Relaxed surfaces of Ni4Ge3Si (P21/m)

Miller indices refer to the conventional cell with roughly a = 5.4 Å, b = 3.4 Å, c = 11.6 Å, beta = 90.0°. A slab's termination, or an adsorbate's site, needn't be the most stable one. Unless it was free, the lattice is the bulk crystal's, which may come from another functional.

A (001) slab (6 Ge, 8 Ni and 2 Si atoms), relaxed in RPBE:
16
Lattice="3.4697 0 0 0 5.3961 0 0 0 24.6725" pbc="T T F"
Ge 2.602 3.666 7.05
Ni 0.867 5.229 7.799
Ni 0.867 2.698 8.388
Ge 2.602 1.037 8.846
Si 0.867 4.359 9.956
Ni 2.602 2.789 10.507
Ni 2.602 5.389 11.176
Ge 0.867 1.674 11.8
Ge 2.602 3.722 12.872
Ni 0.867 0.008 13.497
Ni 0.867 2.607 14.165
Si 2.602 1.037 14.717
Ge 0.867 4.359 15.827
Ni 2.602 2.698 16.285
Ni 2.602 0.167 16.874
Ge 0.867 1.73 17.623

A (001) slab with H added as an adsorbate (12 Ge, 1 H, 16 Ni and 4 Si atoms), relaxed in RPBE with the first 22 atoms held:
33
Lattice="3.4697 5.3961 0 -3.4697 5.3961 0 0 0 24.6725" pbc="T T F"
Ge -0.867 3.666 5.8
Ge -0.867 9.063 5.8
Ni -2.602 5.229 6.549
Ni 0.867 5.229 6.549
Ni 0.867 2.698 7.138
Ni 0.867 8.094 7.138
Ge -0.867 6.433 7.596
Ge 2.602 6.433 7.596
Si -2.602 4.359 8.706
Si 0.867 4.359 8.706
Ni -0.867 2.789 9.257
Ni -0.867 8.185 9.257
Ni -0.867 5.389 9.926
Ni 2.602 5.389 9.926
Ge 0.867 1.674 10.55
Ge 0.867 7.07 10.55
Ge -0.867 3.722 11.622
Ge -0.867 9.118 11.622
Ni -2.602 5.404 12.247
Ni 0.867 5.404 12.247
Ni 0.867 2.607 12.915
Ni 0.867 8.003 12.915
Si -0.862 6.434 13.458
Si 2.597 6.434 13.458
Ge -2.602 4.3 14.524
Ge 0.867 4.402 14.636
Ni -0.869 2.701 15.052
Ni -0.865 8.098 15.052
Ni -1.018 5.583 15.64
Ni 2.753 5.583 15.64
Ge 0.867 6.952 16.272
Ge 0.867 1.846 16.476
H 0.867 2.271 17.984

A (001) slab with H added as an adsorbate (12 Ge, 1 H, 16 Ni and 4 Si atoms), relaxed in RPBE with the first 22 atoms held:
33
Lattice="3.4697 5.3961 0 -3.4697 5.3961 0 0 0 24.6725" pbc="T T F"
Ge -0.867 3.666 5.8
Ge -0.867 9.063 5.8
Ni -2.602 5.229 6.549
Ni 0.867 5.229 6.549
Ni 0.867 2.698 7.138
Ni 0.867 8.094 7.138
Ge -0.867 6.433 7.596
Ge 2.602 6.433 7.596
Si -2.602 4.359 8.706
Si 0.867 4.359 8.706
Ni -0.867 2.789 9.257
Ni -0.867 8.185 9.257
Ni -0.867 5.389 9.926
Ni 2.602 5.389 9.926
Ge 0.867 1.674 10.55
Ge 0.867 7.07 10.55
Ge -0.867 3.722 11.622
Ge -0.867 9.118 11.622
Ni -2.602 5.404 12.247
Ni 0.867 5.404 12.247
Ni 0.867 2.607 12.915
Ni 0.867 8.003 12.915
Si 2.602 6.386 13.483
Si -0.867 6.463 13.51
Ge -2.518 4.371 14.525
Ge 0.783 4.371 14.525
Ni -0.867 2.602 15.06
Ni -0.867 8.163 15.162
Ni 2.602 5.379 15.668
Ni -0.867 5.603 15.676
Ge 0.814 1.623 16.428
Ge 0.921 7.019 16.428
H -0.867 9.269 16.389

A (001) slab with OH added as an adsorbate (12 Ge, 1 H, 16 Ni, 1 O and 4 Si atoms), relaxed in RPBE with the first 22 atoms held:
34
Lattice="3.4697 5.3961 0 -3.4697 5.3961 0 0 0 24.6725" pbc="T T F"
Ge -0.867 3.666 5.8
Ge -0.867 9.063 5.8
Ni -2.602 5.229 6.549
Ni 0.867 5.229 6.549
Ni 0.867 2.698 7.138
Ni 0.867 8.094 7.138
Ge -0.867 6.433 7.596
Ge 2.602 6.433 7.596
Si -2.602 4.359 8.706
Si 0.867 4.359 8.706
Ni -0.867 2.789 9.257
Ni -0.867 8.185 9.257
Ni -0.867 5.389 9.926
Ni 2.602 5.389 9.926
Ge 0.867 1.674 10.55
Ge 0.867 7.07 10.55
Ge -0.867 3.722 11.622
Ge -0.867 9.118 11.622
Ni -2.602 5.404 12.247
Ni 0.867 5.404 12.247
Ni 0.867 2.607 12.915
Ni 0.867 8.003 12.915
Si -0.859 6.441 13.458
Si 2.594 6.438 13.451
Ge -2.6 4.321 14.529
Ge 0.866 4.389 14.609
Ni -0.886 2.701 15.047
Ni -0.85 8.101 15.061
Ni -0.976 5.575 15.634
Ni 2.711 5.574 15.629
Ge 0.872 6.975 16.278
Ge 0.86 1.826 16.416
O 0.744 2.187 18.207
H -1.842 7.73 18.588

A (012) slab with H added as an adsorbate (18 Ge, 1 H, 24 Ni and 6 Si atoms), relaxed in RPBE with the first 28 atoms held:
49
Lattice="5.3961 0 0 -0.0179 13.5923 0 0 0 21.9829" pbc="T T F"
Ge 1.749 7.492 5.732
Ge 1.739 0.63 5.811
Ge 0.957 10.901 5.817
Si 0.964 4.038 6.097
Ni 2.651 5.429 6.689
Ni 0.012 8.862 6.679
Ni 0.068 2.032 6.83
Ni 0.08 6.081 6.845
Ni 2.711 12.193 6.798
Ni 2.66 9.533 6.913
Ni 2.575 2.711 7.04
Ni 0.032 12.86 6.997
Ge 3.717 7.486 7.624
Ge 3.7 0.693 7.716
Ge 4.348 4.096 7.701
Si 4.393 10.85 7.651
Ge 1.045 9.304 8.742
Si 1.039 2.517 8.847
Ge 1.625 5.935 8.765
Ge 1.623 12.712 8.812
Ni 2.785 10.687 9.511
Ni -0.001 0.587 9.642
Ni 2.68 3.904 9.604
Ni 5.328 7.352 9.61
Ni 5.379 11.234 9.841
Ni 0.05 4.469 9.873
Ni 2.698 7.917 9.879
Ni 2.593 1.134 9.972
Si 4.336 9.299 10.618
Ge 4.333 2.515 10.741
Ge 3.743 5.888 10.696
Ge 3.739 12.702 10.674
Si 0.993 0.968 11.837
Ge 1.015 7.749 11.825
Ge 1.699 11.119 11.765
Ge 1.678 4.34 11.861
Ni 2.836 9.104 12.468
Ni 5.338 12.547 12.479
Ni 2.72 2.289 12.575
Ni 5.301 5.741 12.568
Ni 5.313 9.805 12.601
Ni 2.653 13.212 12.694
Ni 5.369 2.965 12.798
Ni 2.742 6.408 12.77
Si 4.419 7.776 13.535
Ge 4.428 0.92 13.655
Ge 3.651 4.373 13.733
Ge 3.645 11.165 13.655
H 4.843 7.851 14.981

A (012) slab with H added as an adsorbate (18 Ge, 1 H, 24 Ni and 6 Si atoms), relaxed in RPBE with the first 28 atoms held:
49
Lattice="5.3961 0 0 -0.0179 13.5923 0 0 0 21.9829" pbc="T T F"
Ge 1.749 7.492 5.732
Ge 1.739 0.63 5.811
Ge 0.957 10.901 5.817
Si 0.964 4.038 6.097
Ni 2.651 5.429 6.689
Ni 0.012 8.862 6.679
Ni 0.068 2.032 6.83
Ni 0.08 6.081 6.845
Ni 2.711 12.193 6.798
Ni 2.66 9.533 6.913
Ni 2.575 2.711 7.04
Ni 0.032 12.86 6.997
Ge 3.717 7.486 7.624
Ge 3.7 0.693 7.716
Ge 4.348 4.096 7.701
Si 4.393 10.85 7.651
Ge 1.045 9.304 8.742
Si 1.039 2.517 8.847
Ge 1.625 5.935 8.765
Ge 1.623 12.712 8.812
Ni 2.785 10.687 9.511
Ni -0.001 0.587 9.642
Ni 2.68 3.904 9.604
Ni 5.328 7.352 9.61
Ni 5.379 11.234 9.841
Ni 0.05 4.469 9.873
Ni 2.698 7.917 9.879
Ni 2.593 1.134 9.972
Si 4.339 9.302 10.641
Ge 4.328 2.519 10.722
Ge 3.755 5.888 10.724
Ge 3.727 12.696 10.652
Ge 1.04 7.717 11.789
Ge 1.697 11.12 11.773
Si 0.994 0.98 11.862
Ge 1.688 4.325 11.866
Ni 5.341 12.549 12.433
Ni 2.808 9.104 12.451
Ni 2.744 2.286 12.615
Ni 5.31 5.731 12.637
Ni 5.318 9.787 12.656
Ni 2.653 13.206 12.68
Ni 5.375 2.964 12.769
Ni 2.732 6.381 12.808
Si 4.421 7.778 13.384
Ge 4.41 0.882 13.668
Ge 3.673 11.218 13.675
Ge 3.645 4.31 13.75
H 4.867 0.87 15.16

A (012) slab with OH added as an adsorbate (18 Ge, 1 H, 24 Ni, 1 O and 6 Si atoms), relaxed in RPBE with the first 28 atoms held:
50
Lattice="5.3961 0 0 -0.0179 13.5923 0 0 0 21.9829" pbc="T T F"
Ge 1.749 7.492 5.732
Ge 1.739 0.63 5.811
Ge 0.957 10.901 5.817
Si 0.964 4.038 6.097
Ni 2.651 5.429 6.689
Ni 0.012 8.862 6.679
Ni 0.068 2.032 6.83
Ni 0.08 6.081 6.845
Ni 2.711 12.193 6.798
Ni 2.66 9.533 6.913
Ni 2.575 2.711 7.04
Ni 0.032 12.86 6.997
Ge 3.717 7.486 7.624
Ge 3.7 0.693 7.716
Ge 4.348 4.096 7.701
Si 4.393 10.85 7.651
Ge 1.045 9.304 8.742
Si 1.039 2.517 8.847
Ge 1.625 5.935 8.765
Ge 1.623 12.712 8.812
Ni 2.785 10.687 9.511
Ni -0.001 0.587 9.642
Ni 2.68 3.904 9.604
Ni 5.328 7.352 9.61
Ni 5.379 11.234 9.841
Ni 0.05 4.469 9.873
Ni 2.698 7.917 9.879
Ni 2.593 1.134 9.972
Si 4.337 9.298 10.623
Ge 4.332 2.516 10.739
Ge 3.745 5.886 10.696
Ge 3.739 12.701 10.674
Si 0.989 0.965 11.834
Ge 1.022 7.747 11.815
Ge 1.691 11.113 11.761
Ge 1.664 4.334 11.86
Ni 2.843 9.098 12.475
Ni 5.337 12.547 12.478
Ni 2.718 2.284 12.574
Ni 5.294 5.75 12.589
Ni 5.308 9.793 12.61
Ni 2.649 13.212 12.691
Ni 5.365 2.957 12.799
Ni 2.737 6.396 12.766
Si 4.407 7.766 13.545
Ge 3.638 11.17 13.641
Ge 4.423 0.915 13.654
Ge 3.638 4.354 13.723
O 4.742 7.928 15.183
H 5.339 7.261 15.559

A (10-2) slab (12 Ge, 16 Ni and 4 Si atoms), relaxed in RPBE:
32
Lattice="3.4697 0 0 0 15.8959 0 0 0 21.1525" pbc="T T F"
Ge 2.602 1.58 7.053
Ge 2.602 9.464 7.068
Ge 2.602 14.091 7.627
Si 2.602 6.24 7.78
Ni 2.602 3.907 7.932
Ni 0.867 7.789 7.883
Ni 0.867 15.789 7.857
Ni 2.602 11.697 8.097
Ni 0.867 5.483 9.208
Ni 0.867 13.366 9.271
Ge 0.867 3.087 9.355
Ni 2.602 1.424 9.49
Ni 2.602 9.436 9.502
Si 0.867 11.044 9.47
Ge 0.867 7.83 10.226
Ge 0.867 15.737 10.197
Ge 2.602 5.675 10.926
Ge 2.602 13.663 10.956
Si 2.602 2.46 11.683
Ni 0.867 4.068 11.65
Ni 0.867 12.08 11.662
Ge 2.602 10.417 11.797
Ni 2.602 0.138 11.882
Ni 2.602 8.021 11.945
Ni 0.867 1.808 13.056
Ni 0.867 9.597 13.221
Ni 2.602 5.715 13.269
Ni 2.602 13.611 13.295
Si 0.867 7.264 13.372
Ge 0.867 15.309 13.525
Ge 0.867 4.041 14.084
Ge 0.867 11.924 14.1

A (10-2) slab with H added as an adsorbate (24 Ge, 1 H, 32 Ni and 8 Si atoms), relaxed in RPBE with the first 32 atoms held:
65
Lattice="6.9395 0 0 0 15.8959 0 0 0 21.1525" pbc="T T F"
Ge 2.602 1.58 5.803
Ge 6.072 1.58 5.803
Ge 2.602 9.464 5.818
Ge 6.072 9.464 5.818
Ge 2.602 14.091 6.377
Ge 6.072 14.091 6.377
Si 2.602 6.24 6.53
Si 6.072 6.24 6.53
Ni 0.867 7.789 6.633
Ni 4.337 7.789 6.633
Ni 0.867 15.789 6.607
Ni 4.337 15.789 6.607
Ni 2.602 3.907 6.682
Ni 6.072 3.907 6.682
Ni 2.602 11.697 6.847
Ni 6.072 11.697 6.847
Ni 0.867 5.483 7.958
Ni 4.337 5.483 7.958
Ni 0.867 13.366 8.021
Ni 4.337 13.366 8.021
Ge 0.867 3.087 8.105
Ge 4.337 3.087 8.105
Ni 2.602 1.424 8.24
Ni 6.072 1.424 8.24
Si 0.867 11.044 8.22
Si 4.337 11.044 8.22
Ni 2.602 9.436 8.252
Ni 6.072 9.436 8.252
Ge 0.867 15.737 8.947
Ge 4.337 15.737 8.947
Ge 0.867 7.83 8.976
Ge 4.337 7.83 8.976
Ge 2.602 5.687 9.688
Ge 6.072 5.687 9.688
Ge 2.595 13.659 9.727
Ge 6.079 13.659 9.727
Si 2.587 2.475 10.426
Si 6.088 2.475 10.426
Ni 0.867 4.078 10.37
Ni 4.337 4.086 10.402
Ni 4.337 12.075 10.381
Ge 2.623 10.398 10.549
Ge 6.051 10.398 10.549
Ni 0.867 12.058 10.479
Ni 2.567 0.155 10.634
Ni 6.108 0.155 10.634
Ni 2.651 8.016 10.672
Ni 6.023 8.016 10.672
Ni 0.867 1.762 11.811
Ni 4.337 1.937 11.804
Ni 2.331 5.779 12.044
Ni 6.343 5.779 12.044
Ni 4.337 9.502 11.999
Si 4.337 7.058 12.101
Ni 0.867 9.863 12.089
Ni 2.851 13.641 12.07
Ni 5.823 13.641 12.07
Si 0.867 7.571 12.159
Ge 0.867 15.146 12.266
Ge 4.337 15.508 12.265
Ge 0.867 3.946 12.816
Ge 4.337 4.368 12.841
Ge 4.337 11.805 12.824
Ge 0.867 12.272 12.896
H 0.867 8.735 13.338

A (10-2) slab with H added as an adsorbate (24 Ge, 1 H, 32 Ni and 8 Si atoms), relaxed in RPBE with the first 32 atoms held:
65
Lattice="6.9395 0 0 0 15.8959 0 0 0 21.1525" pbc="T T F"
Ge 2.602 1.58 5.803
Ge 6.072 1.58 5.803
Ge 2.602 9.464 5.818
Ge 6.072 9.464 5.818
Ge 2.602 14.091 6.377
Ge 6.072 14.091 6.377
Si 2.602 6.24 6.53
Si 6.072 6.24 6.53
Ni 0.867 7.789 6.633
Ni 4.337 7.789 6.633
Ni 0.867 15.789 6.607
Ni 4.337 15.789 6.607
Ni 2.602 3.907 6.682
Ni 6.072 3.907 6.682
Ni 2.602 11.697 6.847
Ni 6.072 11.697 6.847
Ni 0.867 5.483 7.958
Ni 4.337 5.483 7.958
Ni 0.867 13.366 8.021
Ni 4.337 13.366 8.021
Ge 0.867 3.087 8.105
Ge 4.337 3.087 8.105
Ni 2.602 1.424 8.24
Ni 6.072 1.424 8.24
Si 0.867 11.044 8.22
Si 4.337 11.044 8.22
Ni 2.602 9.436 8.252
Ni 6.072 9.436 8.252
Ge 0.867 15.737 8.947
Ge 4.337 15.737 8.947
Ge 0.867 7.83 8.976
Ge 4.337 7.83 8.976
Ge 2.6 5.687 9.691
Ge 6.075 5.681 9.69
Ge 2.601 13.675 9.719
Ge 6.073 13.673 9.722
Si 2.593 2.466 10.422
Si 6.081 2.471 10.423
Ni 0.871 4.072 10.376
Ni 4.333 4.079 10.407
Ni 0.87 12.061 10.408
Ni 4.335 12.096 10.372
Ge 2.634 10.414 10.542
Ge 6.036 10.418 10.531
Ni 2.58 0.141 10.64
Ni 6.092 0.143 10.639
Ni 2.667 8.027 10.697
Ni 6.008 8.026 10.697
Ni 0.867 1.779 11.798
Ni 4.337 1.915 11.806
Ni 2.341 5.744 12.044
Ni 6.335 5.745 12.041
Ni 4.343 9.506 12.007
Ni 0.857 9.748 11.993
Si 4.338 7.039 12.12
Si 0.869 7.501 12.096
Ni 2.806 13.627 12.081
Ni 5.858 13.635 12.086
Ge 0.866 15.258 12.291
Ge 4.333 15.479 12.307
Ge 0.863 3.933 12.829
Ge 4.338 4.338 12.843
Ge 4.329 11.817 12.817
Ge 0.858 12.284 12.814
H 0.866 10.622 13.394

A (10-2) slab (24 Ge, 32 Ni and 8 Si atoms), relaxed in RPBE with the first 32 atoms held:
64
Lattice="6.9395 0 0 0 15.8959 0 0 0 21.1525" pbc="T T F"
Ge 2.602 1.58 5.803
Ge 6.072 1.58 5.803
Ge 2.602 9.464 5.818
Ge 6.072 9.464 5.818
Ge 2.602 14.091 6.377
Ge 6.072 14.091 6.377
Si 2.602 6.24 6.53
Si 6.072 6.24 6.53
Ni 0.867 7.789 6.633
Ni 4.337 7.789 6.633
Ni 0.867 15.789 6.607
Ni 4.337 15.789 6.607
Ni 2.602 3.907 6.682
Ni 6.072 3.907 6.682
Ni 2.602 11.697 6.847
Ni 6.072 11.697 6.847
Ni 0.867 5.483 7.958
Ni 4.337 5.483 7.958
Ni 0.867 13.366 8.021
Ni 4.337 13.366 8.021
Ge 0.867 3.087 8.105
Ge 4.337 3.087 8.105
Ni 2.602 1.424 8.24
Ni 6.072 1.424 8.24
Si 0.867 11.044 8.22
Si 4.337 11.044 8.22
Ni 2.602 9.436 8.252
Ni 6.072 9.436 8.252
Ge 0.867 15.737 8.947
Ge 4.337 15.737 8.947
Ge 0.867 7.83 8.976
Ge 4.337 7.83 8.976
Ge 2.6 5.679 9.689
Ge 6.074 5.679 9.689
Ge 2.598 13.668 9.718
Ge 6.076 13.668 9.718
Si 2.589 2.462 10.429
Si 6.085 2.462 10.429
Ni 0.867 4.062 10.375
Ni 4.337 4.075 10.406
Ni 0.867 12.071 10.432
Ni 4.337 12.093 10.372
Ge 2.65 10.417 10.547
Ge 6.024 10.417 10.547
Ni 2.572 0.14 10.633
Ni 6.103 0.14 10.633
Ni 2.672 8.019 10.701
Ni 6.003 8.019 10.701
Ni 0.867 1.73 11.805
Ni 4.337 1.916 11.811
Ni 0.867 9.746 11.935
Ni 2.341 5.721 12.037
Ni 6.333 5.721 12.037
Ni 4.337 9.478 12.031
Si 4.337 7.019 12.131
Si 0.867 7.478 12.07
Ni 2.842 13.623 12.058
Ni 5.833 13.623 12.058
Ge 0.867 15.116 12.267
Ge 4.337 15.487 12.283
Ge 0.867 3.901 12.822
Ge 4.337 4.316 12.842
Ge 4.337 11.796 12.818
Ge 0.867 12.158 12.861

A (10-2) slab with OH added as an adsorbate (24 Ge, 1 H, 32 Ni, 1 O and 8 Si atoms), relaxed in RPBE with the first 32 atoms held:
66
Lattice="6.9395 0 0 0 15.8959 0 0 0 21.1525" pbc="T T F"
Ge 2.602 1.58 5.803
Ge 6.072 1.58 5.803
Ge 2.602 9.464 5.818
Ge 6.072 9.464 5.818
Ge 2.602 14.091 6.377
Ge 6.072 14.091 6.377
Si 2.602 6.24 6.53
Si 6.072 6.24 6.53
Ni 0.867 7.789 6.633
Ni 4.337 7.789 6.633
Ni 0.867 15.789 6.607
Ni 4.337 15.789 6.607
Ni 2.602 3.907 6.682
Ni 6.072 3.907 6.682
Ni 2.602 11.697 6.847
Ni 6.072 11.697 6.847
Ni 0.867 5.483 7.958
Ni 4.337 5.483 7.958
Ni 0.867 13.366 8.021
Ni 4.337 13.366 8.021
Ge 0.867 3.087 8.105
Ge 4.337 3.087 8.105
Ni 2.602 1.424 8.24
Ni 6.072 1.424 8.24
Si 0.867 11.044 8.22
Si 4.337 11.044 8.22
Ni 2.602 9.436 8.252
Ni 6.072 9.436 8.252
Ge 0.867 15.737 8.947
Ge 4.337 15.737 8.947
Ge 0.867 7.83 8.976
Ge 4.337 7.83 8.976
Ge 2.608 5.677 9.684
Ge 6.065 5.677 9.68
Ge 2.605 13.659 9.718
Ge 6.068 13.656 9.72
Si 2.574 2.471 10.423
Si 6.099 2.47 10.423
Ni 0.866 4.08 10.404
Ni 4.337 4.062 10.378
Ni 4.332 12.046 10.401
Ge 2.551 10.403 10.548
Ge 6.115 10.407 10.535
Ni 0.869 12.098 10.485
Ni 2.556 0.154 10.633
Ni 6.119 0.154 10.632
Ni 2.468 8.006 10.721
Ni 6.216 8.005 10.732
Ni 0.867 1.837 11.83
Ni 4.337 1.835 11.758
Ni 4.34 9.68 11.907
Ni 2.841 5.714 12.035
Ni 5.835 5.706 12.029
Si 4.343 7.436 11.998
Ni 0.85 9.805 12.111
Ni 2.806 13.638 12.058
Ni 5.867 13.636 12.06
Si 0.867 7.007 12.289
Ge 0.866 15.176 12.268
Ge 4.338 15.449 12.256
Ge 4.336 3.944 12.847
Ge 0.867 4.267 12.838
Ge 4.334 11.875 12.868
Ge 0.871 12.206 12.901
O 0.846 8.179 13.598
H 1.659 8.175 14.133
